Relaxed point defects in CaSrSeTe (R3m)

Each is one defect in a periodic cell, named by the atoms that it adds and removes. Nearby atoms may have rearranged, and its site needn't be the most stable one. Unless it was free, the lattice is the bulk crystal's, which may come from another functional.

One interstitial Sr atom (Ca21Se21Sr22Te21, charge +2), loosely relaxed in r2SCAN+rVV10:
85
Lattice="-8.8526 -7.6665 0 2.2131 -11.4998 0 -4.4263 -2.5555 22.0937" pbc="T T T"
Ca -4.416 -15.351 0.023
Ca -6.629 -11.526 0.035
Ca -2.212 -11.522 0.027
Ca -4.417 -7.68 0.035
Ca 0.004 -7.685 0.031
Ca -2.211 -3.847 0.026
Ca -0.004 -0.016 0.031
Se -6.631 -14.076 1.618
Se -2.209 -14.072 1.619
Se -4.422 -10.242 1.624
Se 0.003 -10.238 1.619
Se -6.638 -6.406 1.619
Se -2.212 -6.407 1.621
Se 0.003 -2.575 1.62
Sr -6.638 -16.629 3.404
Sr -4.421 -12.798 3.407
Sr 0.008 -12.791 3.4
Sr -6.641 -8.963 3.404
Sr -2.211 -8.962 3.407
Sr -4.436 -5.125 3.399
Sr 0.004 -5.14 3.399
Te -6.648 -11.528 5.436
Te -2.2 -11.519 5.439
Te -4.433 -7.674 5.436
Te -2.215 -3.855 5.422
Te -4.445 -15.356 5.463
Te -8.851 -7.672 5.462
Te 0.008 -7.698 5.463
Ca -2.207 -14.084 7.214
Ca -8.867 -10.247 7.215
Ca -4.427 -10.241 7.195
Ca -2.214 -6.399 7.216
Ca -6.658 -14.072 7.259
Ca 0.005 -10.255 7.265
Ca -6.636 -6.398 7.263
Se -8.861 -12.769 8.889
Se -4.459 -12.801 8.853
Se -0.027 -12.824 8.89
Se -2.204 -8.99 8.855
Se -6.63 -8.94 8.858
Se -4.399 -5.144 8.891
Se -6.645 -16.635 9.105
Sr -8.976 -15.273 10.599
Sr -4.301 -15.294 10.599
Sr -2.309 -11.562 10.587
Sr -6.631 -11.425 10.589
Sr -8.87 -7.832 10.609
Sr -4.352 -7.75 10.592
Sr -2.215 -3.86 10.665
Te -9.126 -18.059 12.741
Te -6.621 -13.78 12.739
Te -2.176 -14.06 12.785
Te -8.851 -10.295 12.787
Te -4.427 -10.249 12.792
Te -6.377 -6.56 12.754
Te -2.255 -6.401 12.788
Sr -6.654 -16.635 13.223
Ca -11.064 -11.525 14.71
Ca -9.149 -15.17 14.849
Ca -4.124 -15.2 14.837
Ca -2.298 -11.544 14.759
Ca -6.609 -11.444 14.758
Ca -8.858 -8.033 14.826
Ca -4.363 -7.762 14.762
Se -6.642 -16.632 16.169
Se -8.861 -12.753 16.358
Se -4.421 -12.782 16.38
Se -11.093 -8.998 16.352
Se -6.624 -8.98 16.379
Se -2.23 -8.98 16.384
Se -4.38 -5.147 16.356
Sr -8.854 -17.923 18.16
Sr -11.07 -14.06 18.222
Sr -6.645 -14.066 18.16
Sr -2.191 -14.078 18.222
Sr -8.861 -10.258 18.225
Sr -4.425 -10.243 18.219
Sr -6.622 -6.406 18.161
Te -11.051 -19.177 20.228
Te -8.835 -15.366 20.201
Te -4.438 -15.358 20.204
Te -6.636 -11.534 20.231
Te -8.844 -7.67 20.203
Te -4.431 -7.677 20.23
Te -11.062 -11.521 20.26

Se in place of one Sr atom (Ca21Se22Sr20Te21, charge +2), loosely relaxed in r2SCAN+rVV10:
84
Lattice="-8.8526 -7.6665 0 2.2131 -11.4998 0 -4.4263 -2.5555 22.0937" pbc="T T T"
Ca -4.517 -15.364 0.017
Ca -6.565 -11.572 0.02
Ca -2.248 -11.594 0.018
Ca 2.152 -11.422 0.019
Ca 0.027 -7.57 0.02
Ca -2.112 -3.823 0.019
Ca -4.42 -7.665 0.146
Se -2.213 -14.129 1.535
Se -0.062 -10.185 1.536
Se 0.066 -2.524 1.536
Se -6.637 -14.058 1.618
Se -4.41 -10.233 1.583
Se -6.654 -6.395 1.586
Se -2.206 -6.372 1.588
Sr 0.001 -12.779 3.41
Sr -6.659 -16.616 3.455
Sr -4.411 -12.794 3.455
Sr -6.635 -8.95 3.453
Sr -2.209 -8.94 3.455
Sr -4.432 -5.109 3.454
Sr 0.011 -5.092 3.458
Te -2.201 -11.506 5.44
Te -8.863 -7.674 5.44
Te -2.214 -3.821 5.438
Te -4.435 -15.341 5.453
Te -6.627 -11.5 5.454
Te -4.426 -7.664 5.454
Te -0.003 -7.658 5.454
Ca -6.641 -14.056 7.319
Ca -2.215 -14.057 7.315
Ca -8.852 -10.222 7.314
Ca -4.42 -10.222 7.314
Ca 0 -10.222 7.315
Ca -6.644 -6.393 7.315
Ca -2.216 -6.382 7.315
Se -6.639 -16.612 8.932
Se -8.854 -12.779 8.927
Se -4.426 -12.78 8.932
Se -0.003 -12.777 8.924
Se -6.636 -8.944 8.925
Se -2.213 -8.943 8.931
Se -4.43 -5.11 8.931
Sr -8.851 -15.336 10.723
Sr -4.429 -15.334 10.733
Sr -6.642 -11.497 10.724
Sr -2.218 -11.501 10.724
Sr -8.853 -7.671 10.723
Sr -4.425 -7.661 10.724
Sr -2.213 -3.832 10.724
Te -8.853 -17.908 12.836
Te -2.2 -14.059 12.835
Te -6.65 -14.038 12.841
Te -8.855 -10.224 12.809
Te -4.443 -10.213 12.837
Te -6.652 -6.402 12.84
Te -2.197 -6.379 12.843
Ca -8.836 -15.361 14.653
Ca -4.429 -15.333 14.665
Ca -11.022 -11.473 14.72
Ca -6.681 -11.465 14.722
Ca -2.234 -11.509 14.659
Ca -8.86 -7.723 14.72
Ca -4.418 -7.642 14.657
Se -6.653 -16.622 16.318
Se -4.433 -12.764 16.319
Se -2.211 -8.939 16.282
Se -4.415 -5.116 16.316
Se -10.976 -9.013 16.439
Se -8.841 -12.61 16.48
Se -6.773 -9.008 16.466
Sr -8.897 -17.907 18.024
Sr -11.03 -14.082 18.028
Sr -6.64 -14.091 18.029
Sr -2.244 -14.038 18.026
Sr -4.415 -10.173 18.021
Sr -6.609 -6.377 18.03
Se -8.846 -10.233 18.548
Te -10.873 -11.395 20.007
Te -6.801 -11.395 20.003
Te -8.858 -7.876 20.006
Te -8.812 -15.404 20.181
Te -4.425 -15.343 20.191
Te -2.295 -11.504 20.179
Te -4.376 -7.602 20.184

Se in place of one Sr atom (Ca21Se22Sr20Te21, charge -2), relaxed in r2SCAN+rVV10:
84
Lattice="-8.8526 -7.6665 0 2.2131 -11.4998 0 -4.4263 -2.5555 22.0937" pbc="T T T"
Ca -6.64 -19.143 0.019
Ca -2.203 -11.5 0.011
Ca 0.015 -7.62 0
Se -6.637 -14.035 1.656
Se -2.209 -14.03 1.674
Se -4.428 -10.213 1.652
Se 0.004 -10.204 1.671
Se -6.641 -6.36 1.662
Se -2.209 -6.369 1.653
Se -0.021 -2.551 1.686
Sr -6.64 -16.592 3.42
Sr -4.432 -12.755 3.413
Sr -0.005 -12.762 3.43
Sr -6.635 -8.927 3.396
Sr -2.228 -8.926 3.394
Sr -4.425 -5.097 3.406
Sr -0.01 -5.097 3.421
Te -4.43 -15.317 5.471
Te -6.65 -11.481 5.469
Te -2.225 -11.479 5.473
Te -8.852 -7.655 5.474
Te -4.431 -7.651 5.469
Te -0.015 -7.657 5.468
Te -2.222 -3.822 5.485
Ca -6.656 -14.039 7.299
Ca -2.227 -14.04 7.308
Ca -8.857 -10.21 7.313
Ca -4.442 -10.208 7.305
Ca -0.011 -10.213 7.303
Ca -6.643 -6.38 7.305
Ca -2.223 -6.376 7.31
Se -6.656 -16.606 8.906
Se -8.859 -12.765 8.926
Se -4.454 -12.767 8.914
Se -0.014 -12.763 8.919
Se -6.64 -8.942 8.925
Se -2.225 -8.927 8.917
Se -4.44 -5.101 8.918
Sr -8.853 -15.325 10.732
Sr -4.466 -15.335 10.719
Sr -2.258 -11.475 10.715
Sr -8.842 -7.667 10.726
Sr -4.437 -7.658 10.748
Sr -2.229 -3.817 10.727
Sr -6.651 -11.503 10.783
Te -8.861 -17.951 12.74
Te -2.289 -14.022 12.735
Te -6.649 -14.055 12.819
Te -8.872 -10.203 12.784
Te -4.462 -10.208 12.814
Te -6.651 -6.372 12.784
Te -2.207 -6.368 12.76
Ca -8.853 -15.544 14.644
Ca -4.435 -15.334 14.713
Ca -2.263 -11.466 14.727
Ca -11.219 -11.325 14.663
Ca -4.364 -7.605 14.72
Ca -8.834 -7.74 14.776
Ca -6.758 -11.448 14.932
Se -9.153 -12.943 15.746
Se -11.164 -8.863 16.232
Se -6.503 -8.789 16.207
Se -6.637 -16.645 16.312
Se -4.407 -12.808 16.324
Se -4.434 -5.052 16.336
Se -2.208 -8.931 16.366
Se -8.207 -11.816 17.764
Sr -8.836 -17.96 18.135
Sr -2.113 -14.021 18.145
Sr -10.882 -13.855 18.114
Sr -4.562 -10.22 18.105
Sr -6.634 -6.451 18.13
Sr -6.535 -14.152 18.177
Te -11.089 -19.131 20.229
Te -8.843 -15.337 20.237
Te -4.375 -7.647 20.194
Te -4.375 -15.341 20.255
Te -11.133 -11.479 20.328
Te -6.591 -11.506 20.336
Te -8.836 -7.626 20.251
Ca -8.873 -10.188 21.953
Ca -8.827 -17.881 22.077
Ca -11.074 -14.018 22.082
Ca -6.637 -6.396 22.078

Se in place of one Sr atom (Ca21Se22Sr20Te21, charge -4), relaxed in r2SCAN+rVV10:
84
Lattice="-8.8526 -7.6665 0 2.2131 -11.4998 0 -4.4263 -2.5555 22.0937" pbc="T T T"
Ca -4.424 -15.343 0.023
Ca -6.641 -11.499 0.018
Ca -2.214 -11.503 0.017
Ca -8.836 -7.671 0.009
Ca -4.43 -7.66 -0.002
Ca -0.005 -7.665 0.011
Ca -2.216 -3.836 0.012
Se -6.651 -14.062 1.603
Se -2.207 -14.059 1.596
Se -4.436 -10.214 1.584
Se 0.008 -10.234 1.582
Se -6.641 -6.39 1.611
Se -2.206 -6.376 1.585
Se 0.018 -2.556 1.607
Sr -6.68 -16.631 3.429
Sr -4.448 -12.769 3.433
Sr 0.037 -12.809 3.436
Sr -2.21 -8.931 3.406
Sr -4.404 -5.09 3.448
Sr -6.619 -8.936 3.473
Sr 0.003 -5.102 3.478
Te -2.167 -11.512 5.287
Te -4.502 -15.368 5.359
Te -6.645 -11.476 5.438
Te -8.844 -7.663 5.446
Te -0.019 -7.671 5.422
Te -4.376 -7.634 5.374
Te -2.2 -3.817 5.456
Ca -2.409 -14.125 7.228
Ca -4.218 -10.32 7.232
Ca -6.676 -14.004 7.343
Ca -2.217 -6.36 7.35
Ca 0.05 -10.225 7.391
Ca -6.636 -6.41 7.392
Ca -8.858 -9.972 7.697
Se -0.534 -12.726 8.593
Se -6.105 -8.923 8.596
Se -6.61 -16.49 8.837
Se -8.888 -12.841 8.911
Se -2.133 -8.902 8.933
Se -4.416 -5.066 8.935
Se -4.522 -12.761 8.958
Se -8.861 -9.076 10.354
Sr -8.775 -15.371 10.729
Sr -4.469 -15.358 10.716
Sr -2.192 -11.478 10.709
Sr -6.829 -11.179 10.726
Sr -4.46 -7.624 10.707
Sr -2.043 -3.503 10.738
Te -6.621 -14.017 12.846
Te -2.202 -6.351 12.808
Te -8.895 -17.854 12.883
Te -2.23 -14.026 12.859
Te -4.439 -10.201 12.851
Te -6.596 -6.35 12.88
Te -8.859 -10.439 13.365
Ca -8.85 -7.671 14.507
Ca -8.866 -15.319 14.673
Ca -4.428 -15.343 14.678
Ca -2.202 -11.464 14.682
Ca -4.421 -7.635 14.668
Ca -11.151 -11.564 14.774
Ca -6.562 -11.553 14.781
Se -6.634 -16.618 16.364
Se -4.402 -12.797 16.415
Se -11.126 -8.922 16.402
Se -6.581 -8.924 16.404
Se -2.233 -8.928 16.394
Se -4.444 -5.116 16.432
Se -8.858 -12.887 16.483
Sr -8.854 -10.223 18.023
Sr -8.849 -17.883 18.094
Sr -6.636 -14.091 18.135
Sr -2.206 -14.05 18.142
Sr -4.424 -10.215 18.129
Sr -6.658 -6.4 18.111
Sr -11.074 -14.074 18.151
Te -11.061 -19.157 20.235
Te -4.422 -15.341 20.239
Te -11.053 -11.495 20.219
Te -6.649 -11.502 20.218
Te -8.86 -7.674 20.211
Te -4.435 -7.665 20.243
Te -8.851 -15.353 20.256

Se in place of one Sr atom (Ca21Se22Sr20Te21, charge -1, atomic moments summing to 0.6 μB), relaxed in r2SCAN+rVV10:
84
Lattice="-8.8526 -7.6665 0 2.2131 -11.4998 0 -4.4263 -2.5555 22.0937" pbc="T T T"
Ca -2.21 -11.553 0.017
Ca -6.629 -11.5 0.003
Ca 2.182 -11.462 0.012
Ca 0.048 -7.598 0.031
Se -6.626 -14.042 1.65
Se -4.424 -10.214 1.627
Se -0.004 -10.202 1.635
Se -6.648 -6.381 1.642
Se -2.204 -6.374 1.633
Se -0.006 -2.542 1.633
Se -2.204 -14.043 1.664
Sr -6.637 -16.6 3.426
Sr -4.423 -12.758 3.424
Sr 0.007 -12.763 3.425
Sr -6.635 -8.936 3.404
Sr -2.221 -8.929 3.399
Sr -4.426 -5.105 3.413
Sr -0.003 -5.091 3.421
Te -4.428 -15.321 5.466
Te -6.643 -11.482 5.463
Te -2.211 -11.479 5.465
Te -8.848 -7.655 5.466
Te -4.427 -7.654 5.461
Te -0.009 -7.655 5.457
Te -2.217 -3.819 5.467
Ca -6.649 -14.039 7.294
Ca -2.218 -14.038 7.3
Ca -8.853 -10.207 7.305
Ca -4.431 -10.205 7.301
Ca -0.002 -10.206 7.299
Ca -6.64 -6.377 7.301
Ca -2.217 -6.373 7.302
Se -6.649 -16.594 8.91
Se -8.858 -12.763 8.922
Se -4.439 -12.765 8.912
Se -0.004 -12.762 8.915
Se -6.635 -8.93 8.923
Se -2.219 -8.922 8.918
Se -4.435 -5.092 8.917
Sr -8.855 -15.319 10.726
Sr -4.455 -15.323 10.72
Sr -6.643 -11.492 10.731
Sr -2.229 -11.484 10.706
Sr -8.844 -7.651 10.718
Sr -4.428 -7.635 10.733
Sr -2.226 -3.816 10.721
Te -8.853 -17.922 12.761
Te -6.656 -14.036 12.818
Te -2.264 -14.036 12.766
Te -8.864 -10.204 12.773
Te -4.428 -10.194 12.775
Te -6.653 -6.369 12.798
Te -2.198 -6.358 12.805
Ca -8.86 -15.481 14.657
Ca -4.442 -15.328 14.708
Ca -2.246 -11.477 14.701
Ca -11.144 -11.377 14.689
Ca -6.64 -11.4 14.723
Ca -4.402 -7.625 14.709
Ca -8.849 -7.738 14.765
Se -8.931 -12.847 15.96
Se -11.172 -8.886 16.234
Se -6.54 -8.868 16.228
Se -6.645 -16.635 16.316
Se -4.47 -12.771 16.33
Se -4.423 -5.077 16.332
Se -2.204 -8.936 16.35
Sr -8.822 -17.984 18.126
Sr -6.65 -14.099 18.125
Sr -10.965 -13.978 18.117
Sr -2.163 -14.023 18.098
Sr -4.513 -10.19 18.097
Sr -6.66 -6.461 18.115
Se -8.548 -11.739 18.226
Te -11.103 -19.146 20.215
Te -8.851 -15.371 20.234
Te -4.399 -15.328 20.196
Te -8.84 -7.661 20.241
Te -4.395 -7.65 20.201
Te -11.109 -11.497 20.267
Te -6.597 -11.521 20.328
Ca -8.871 -10.171 22.019
Ca -8.818 -17.908 22.081
Ca -6.652 -6.385 22.065

Se in place of one Sr atom (Ca21Se22Sr20Te21, charge -3, atomic moments summing to 0.5 μB), relaxed in r2SCAN+rVV10:
84
Lattice="-8.8526 -7.6665 0 2.2131 -11.4998 0 -4.4263 -2.5555 22.0937" pbc="T T T"
Ca -4.425 -15.332 0.019
Ca -6.642 -11.495 0.013
Ca -2.213 -11.495 0.011
Ca -8.842 -7.664 0.008
Ca -4.429 -7.656 0.001
Ca -0.002 -7.658 0.007
Ca -2.216 -3.825 0.007
Se -6.648 -14.055 1.608
Se -2.211 -14.046 1.604
Se -4.435 -10.21 1.593
Se 0.007 -10.223 1.595
Se -6.638 -6.381 1.614
Se -2.207 -6.369 1.59
Se 0.011 -2.547 1.61
Sr -6.663 -16.623 3.433
Sr -4.451 -12.759 3.436
Sr 0.023 -12.792 3.439
Sr -2.211 -8.924 3.407
Sr -4.402 -5.082 3.442
Sr -6.628 -8.931 3.462
Sr 0.002 -5.096 3.46
Te -2.188 -11.493 5.335
Te -4.471 -15.349 5.381
Te -0.014 -7.661 5.423
Te -4.388 -7.628 5.39
Te -6.665 -11.473 5.45
Te -8.85 -7.669 5.455
Te -2.186 -3.812 5.465
Ca -2.343 -14.083 7.239
Ca -4.299 -10.27 7.238
Ca -6.657 -14.018 7.326
Ca -2.212 -6.362 7.33
Ca 0.033 -10.211 7.355
Ca -6.645 -6.388 7.358
Ca -8.854 -10.033 7.671
Se -0.364 -12.749 8.638
Se -6.271 -8.928 8.642
Se -6.622 -16.509 8.834
Se -8.873 -12.83 8.915
Se -4.474 -12.755 8.947
Se -2.173 -8.908 8.926
Se -4.416 -5.075 8.926
Sr -8.786 -15.389 10.724
Sr -4.473 -15.372 10.71
Sr -2.149 -11.484 10.703
Sr -6.756 -11.288 10.72
Se -8.865 -9.166 10.725
Sr -4.492 -7.639 10.705
Sr -2.109 -3.622 10.726
Te -6.622 -14.024 12.832
Te -2.226 -14.027 12.839
Te -4.429 -10.209 12.831
Te -2.214 -6.366 12.791
Te -8.883 -17.855 12.88
Te -6.603 -6.353 12.874
Te -8.856 -10.418 13.282
Ca -8.847 -7.644 14.544
Ca -8.872 -15.322 14.669
Ca -4.424 -15.346 14.676
Ca -2.191 -11.464 14.68
Ca -4.432 -7.641 14.668
Ca -11.169 -11.562 14.757
Ca -6.537 -11.549 14.767
Se -6.639 -16.611 16.351
Se -8.856 -12.843 16.422
Se -4.397 -12.791 16.393
Se -11.109 -8.932 16.379
Se -6.595 -8.933 16.383
Se -2.233 -8.924 16.376
Se -4.443 -5.113 16.412
Sr -8.853 -10.217 18.046
Sr -8.853 -17.882 18.094
Sr -11.066 -14.065 18.137
Sr -6.64 -14.076 18.124
Sr -2.204 -14.047 18.139
Sr -4.422 -10.209 18.126
Sr -6.657 -6.397 18.108
Te -11.063 -19.154 20.229
Te -8.851 -15.342 20.241
Te -4.424 -15.334 20.227
Te -11.053 -11.494 20.218
Te -6.647 -11.495 20.213
Te -8.86 -7.667 20.211
Te -4.434 -7.657 20.231

Se in place of one Ca atom (Ca20Se22Sr21Te21, charge +2), relaxed in r2SCAN+rVV10:
84
Lattice="-8.8526 -7.6665 0 2.2131 -11.4998 0 -4.4263 -2.5555 22.0937" pbc="T T T"
Ca -4.423 -15.337 0.003
Ca -6.638 -11.5 0.002
Ca -2.213 -11.501 0.005
Ca -8.848 -7.67 0.004
Ca -4.421 -7.663 0.001
Ca 0.003 -7.664 0.005
Ca -2.212 -3.834 0
Se -6.639 -14.055 1.618
Se -2.208 -14.056 1.62
Se -4.424 -10.22 1.618
Se 0.002 -10.223 1.616
Se -6.638 -6.388 1.623
Se -2.211 -6.386 1.622
Se 0.005 -2.555 1.621
Sr -6.643 -16.61 3.4
Sr -4.424 -12.778 3.393
Sr 0.003 -12.78 3.4
Sr -6.634 -8.939 3.401
Sr -2.21 -8.943 3.399
Sr -4.426 -5.11 3.401
Sr 0.003 -5.111 3.4
Te -4.435 -15.329 5.463
Te -6.632 -11.492 5.462
Te -2.212 -11.505 5.461
Te -8.853 -7.667 5.467
Te -4.417 -7.662 5.475
Te -0.005 -7.659 5.472
Te -2.213 -3.84 5.476
Ca -0.01 -10.219 7.25
Ca -2.224 -14.066 7.251
Ca -6.649 -14.039 7.252
Ca -8.849 -10.228 7.255
Ca -4.411 -10.221 7.254
Ca -6.635 -6.381 7.252
Ca -2.212 -6.388 7.282
Se -6.653 -16.603 8.943
Se -4.428 -12.775 8.932
Se -0.002 -12.788 8.942
Se -6.627 -8.935 8.946
Se -8.845 -12.729 8.989
Se -2.176 -8.969 8.985
Se -4.469 -5.127 8.983
Sr -8.857 -7.665 10.568
Sr -8.827 -15.274 10.687
Sr -4.486 -15.288 10.684
Sr -2.224 -11.57 10.685
Sr -6.571 -11.467 10.689
Sr -4.387 -7.716 10.684
Sr -2.281 -3.836 10.679
Te -2.257 -14.125 12.813
Te -6.679 -13.983 12.817
Te -4.341 -10.21 12.818
Te -2.212 -6.377 12.806
Te -8.745 -17.97 12.971
Te -8.849 -10.074 12.974
Te -6.777 -6.466 12.973
Se -8.852 -7.676 14.262
Ca -8.844 -15.262 14.79
Ca -4.464 -15.273 14.788
Ca -2.252 -11.563 14.792
Ca -11.134 -11.53 14.789
Ca -6.564 -11.5 14.795
Ca -4.362 -7.71 14.796
Se -6.647 -16.625 16.24
Se -11.049 -8.946 16.233
Se -6.635 -8.934 16.25
Se -8.849 -12.753 16.319
Se -2.188 -8.959 16.319
Se -4.447 -5.123 16.318
Se -4.425 -12.783 16.366
Sr -8.821 -17.91 18.108
Sr -8.846 -10.185 18.11
Sr -6.672 -6.404 18.111
Sr -11.063 -14.057 18.159
Sr -6.656 -14.059 18.167
Sr -2.204 -14.074 18.169
Sr -4.41 -10.21 18.167
Te -11.052 -19.169 20.194
Te -8.853 -15.352 20.199
Te -4.429 -15.341 20.193
Te -11.047 -11.494 20.196
Te -6.639 -11.494 20.191
Te -8.852 -7.666 20.201
Te -4.435 -7.661 20.196

Se in place of one Ca atom (Ca20Se22Sr21Te21, charge -2), relaxed in r2SCAN+rVV10:
84
Lattice="-8.8526 -7.6665 0 2.2131 -11.4998 0 -4.4263 -2.5555 22.0937" pbc="T T T"
Ca -4.438 -15.326 0.002
Ca -6.65 -11.496 0.007
Ca -2.216 -11.491 0.002
Ca 2.197 -11.491 0.007
Ca -4.437 -7.658 0.002
Ca -0.008 -7.66 0.006
Ca -2.226 -3.83 0.001
Se -6.656 -14.059 1.571
Se -2.213 -14.047 1.572
Se -4.434 -10.207 1.561
Se -0.017 -10.219 1.584
Se -6.656 -6.379 1.574
Se -2.229 -6.385 1.577
Se -0.032 -2.553 1.564
Sr -6.653 -16.618 3.444
Sr -4.427 -12.773 3.39
Sr -6.716 -8.958 3.427
Sr -2.234 -8.939 3.399
Sr -4.448 -5.087 3.428
Sr 0.01 -12.782 3.485
Sr -0.028 -5.082 3.455
Te -6.623 -11.519 5.317
Te -2.252 -11.465 5.427
Te -8.869 -7.659 5.442
Te -4.49 -7.691 5.38
Te -0.035 -7.669 5.412
Te -2.242 -3.838 5.433
Te -4.454 -15.293 5.452
Ca -6.683 -6.367 7.244
Ca -2.343 -6.411 7.178
Ca -2.181 -14.013 7.271
Ca -6.708 -13.937 7.266
Ca -4.551 -10.241 7.271
Ca -0.01 -10.24 7.273
Se -8.246 -10.872 8.614
Se -6.642 -16.62 8.922
Se -9.066 -13.209 8.909
Se -4.465 -12.779 8.927
Se -2.246 -8.922 8.902
Se -4.425 -5.057 8.898
Se -0.246 -12.61 8.967
Se -6.418 -8.727 8.982
Sr -8.856 -7.822 10.543
Sr -2.061 -3.715 10.518
Sr -4.418 -15.345 10.669
Sr -2.298 -11.448 10.723
Sr -4.325 -7.553 10.729
Sr -8.838 -15.492 10.774
Sr -6.536 -11.477 10.818
Te -8.83 -17.953 12.848
Te -6.628 -14.069 12.836
Te -2.189 -14.065 12.785
Te -6.652 -6.394 12.797
Te -2.151 -6.333 12.829
Te -8.829 -10.221 12.868
Te -4.395 -10.156 12.896
Ca -8.846 -15.346 14.691
Ca -4.4 -15.337 14.659
Ca -11.057 -11.477 14.665
Ca -6.628 -11.495 14.714
Ca -2.198 -11.523 14.686
Ca -8.824 -7.666 14.676
Ca -4.405 -7.608 14.684
Se -6.627 -16.608 16.326
Se -8.844 -12.775 16.334
Se -4.416 -12.78 16.329
Se -11.06 -8.94 16.336
Se -6.626 -8.929 16.336
Se -2.203 -8.937 16.33
Se -4.419 -5.095 16.33
Sr -8.847 -17.883 18.108
Sr -6.636 -14.053 18.107
Sr -11.06 -14.046 18.111
Sr -2.208 -14.048 18.114
Sr -8.849 -10.216 18.11
Sr -4.421 -10.213 18.106
Sr -6.638 -6.381 18.113
Te -11.069 -19.16 20.186
Te -8.856 -15.326 20.187
Te -4.43 -15.326 20.185
Te -11.07 -11.492 20.19
Te -6.638 -11.495 20.182
Te -8.858 -7.661 20.185
Te -4.427 -7.661 20.186

Se in place of one Ca atom (Ca20Se22Sr21Te21, charge -4), relaxed in r2SCAN+rVV10:
84
Lattice="-8.8526 -7.6665 0 2.2131 -11.4998 0 -4.4263 -2.5555 22.0937" pbc="T T T"
Ca -4.427 -15.338 0.016
Ca -6.644 -11.505 0.016
Ca -2.212 -11.509 0.011
Ca -8.85 -7.676 0.016
Ca -4.431 -7.669 0.01
Ca 0.001 -7.668 0.011
Ca -2.211 -3.836 0.016
Se -6.648 -14.064 1.566
Se -2.212 -14.052 1.568
Se -4.431 -10.224 1.558
Se 0 -10.235 1.561
Se -6.636 -6.399 1.568
Se -2.208 -6.39 1.561
Se -0.002 -2.562 1.57
Sr -6.632 -16.633 3.444
Sr -4.449 -12.781 3.444
Sr -2.214 -8.95 3.388
Sr -4.421 -5.094 3.445
Sr 0.036 -12.8 3.509
Sr -6.669 -8.974 3.502
Sr -0.003 -5.08 3.508
Te -4.434 -15.336 5.424
Te -6.633 -11.519 5.417
Te -2.233 -11.47 5.371
Te -8.842 -7.655 5.418
Te -4.387 -7.669 5.368
Te -0.024 -7.71 5.377
Te -2.236 -3.847 5.425
Ca -6.727 -14.074 7.297
Ca -2.21 -13.982 7.291
Ca -0.019 -10.272 7.312
Ca -4.446 -10.188 7.309
Ca -6.579 -6.439 7.292
Ca -2.183 -6.405 7.314
Se -8.826 -10.194 8.64
Se -6.564 -16.698 8.883
Se -4.554 -12.794 8.882
Se -2.206 -8.96 8.925
Se -4.385 -4.992 8.887
Se -8.882 -13.416 9.017
Se -0.563 -12.461 9.002
Se -6.047 -8.614 9.003
Sr -6.866 -11.385 10.396
Sr -8.819 -7.907 10.4
Sr -1.996 -3.677 10.375
Sr -4.424 -15.33 10.641
Sr -8.791 -15.625 10.776
Sr -2.498 -11.417 10.772
Sr -4.189 -7.458 10.782
Te -2.211 -14.069 12.809
Te -6.628 -14.049 12.807
Te -6.645 -6.382 12.807
Te -8.871 -18.018 12.902
Te -8.849 -10.214 12.89
Te -4.521 -10.144 12.897
Te -2.085 -6.335 12.907
Ca -4.425 -15.332 14.627
Ca -11.056 -11.462 14.635
Ca -6.666 -11.513 14.637
Ca -8.819 -7.682 14.638
Ca -8.811 -15.371 14.668
Ca -2.263 -11.517 14.668
Ca -4.405 -7.613 14.666
Se -4.438 -12.789 16.349
Se -4.424 -5.098 16.347
Se -6.627 -16.62 16.35
Se -8.841 -12.788 16.363
Se -11.076 -8.95 16.361
Se -6.633 -8.934 16.362
Se -2.211 -8.948 16.355
Sr -8.853 -17.898 18.095
Sr -11.06 -14.055 18.094
Sr -6.638 -14.064 18.103
Sr -2.215 -14.057 18.103
Sr -8.851 -10.223 18.092
Sr -4.428 -10.223 18.096
Sr -6.634 -6.389 18.103
Te -11.065 -19.171 20.193
Te -8.855 -15.341 20.19
Te -4.424 -15.338 20.194
Te -11.063 -11.504 20.188
Te -6.641 -11.505 20.186
Te -8.855 -7.667 20.189
Te -4.422 -7.669 20.19
